Relaxed structures: In0.125Ga0.875As/Al0.5625Ga0.4375As on AlAs0.9375P0.0625(001)

Each layer is strained to the substrate's lattice, and an alloy is one quasirandom cell.

A superlattice of the two layers (Al13As48Ga31In4), relaxed in r2SCAN:
96
Lattice="7.9946 0 0 0 7.9946 0 0 0 34.2579" pbc="T T T"
Ga 0.022 4.023 0.713
Ga 3.977 4.017 0.727
In 0.024 7.983 0.715
Ga 3.971 7.976 0.729
As 6.001 4.096 2.089
As 1.997 4.002 2.187
As 5.905 7.898 2.174
As 2.086 0.005 2.272
In 5.986 2.021 3.627
Ga 2.013 5.983 3.646
Ga 5.981 5.977 3.637
Ga 2.017 2.02 3.651
As 0.088 2 5.134
As 3.999 5.98 5.076
As 7.993 5.995 5.054
As 3.916 2.008 5.156
Ga 0.016 4.013 6.509
Ga 3.986 4.011 6.511
Ga 0.015 7.979 6.51
Ga 3.985 7.976 6.512
As 2.013 4.011 7.921
As 5.985 3.998 7.9
As 2 7.981 7.941
As 5.997 7.994 7.92
Ga 2.015 2.012 9.332
Ga 5.982 2.012 9.331
Ga 2.013 5.983 9.332
Ga 5.979 5.982 9.33
As 0.002 2.085 10.708
As 0.01 5.912 10.687
As 3.997 1.995 10.787
As 3.983 5.998 10.767
Ga 0.021 4.013 12.192
Ga 3.985 4.009 12.195
In 0.023 7.984 12.215
Ga 3.98 7.98 12.207
As 6 4.082 13.57
As 2.004 3.996 13.653
As 5.9 7.902 13.67
As 2.098 0.005 13.754
Ga 2.027 2.025 15.128
In 5.984 2.023 15.129
Ga 2.02 5.973 15.117
Ga 5.975 5.965 15.113
As -0.001 5.991 16.518
As 0.103 2 16.618
As 3.998 5.969 16.563
As 3.909 2.014 16.66
Al 0.021 4.019 17.975
Ga 3.979 4.016 18.03
Al 0.021 7.97 17.974
Al 3.979 7.967 17.992
As 1.984 4.017 19.43
As 6.011 3.999 19.388
As 1.995 7.971 19.416
As 6.001 7.989 19.373
Al 1.996 1.996 20.807
Ga 5.998 1.997 20.799
Ga 1.997 5.994 20.849
Ga 5.999 5.994 20.805
As 3.998 1.995 22.216
As 7.994 1.994 22.22
As 4.008 5.999 22.233
As 7.984 6 22.237
Al 4.002 0.004 23.639
Al 7.989 0.004 23.64
Ga 4.002 3.996 23.633
Ga 7.989 3.996 23.633
As 1.997 0.001 25.043
As 5.997 0.004 25.049
As 1.997 3.996 25.049
As 5.996 3.992 25.054
Al 1.993 1.996 26.459
Al 5.998 1.994 26.465
Al 1.992 5.999 26.456
Ga 5.996 5.996 26.459
As 3.997 1.986 27.86
As 7.992 1.996 27.88
As 3.994 6.009 27.865
As 7.993 5.999 27.884
Ga 4 3.996 29.25
Al 4 0.003 29.297
Al 7.988 0.003 29.303
Al 7.988 3.996 29.288
As 2 0.012 30.705
As 5.99 0.005 30.724
As 2.017 3.985 30.665
As 5.971 3.995 30.684
Al 2.018 2.017 32.117
Ga 5.968 2.018 32.131
Ga 2.017 5.977 32.072
Ga 5.967 5.979 32.117
As 0.018 5.909 33.446
As 0.004 2.098 33.484
As 3.967 5.996 33.542
As 3.987 1.999 33.583
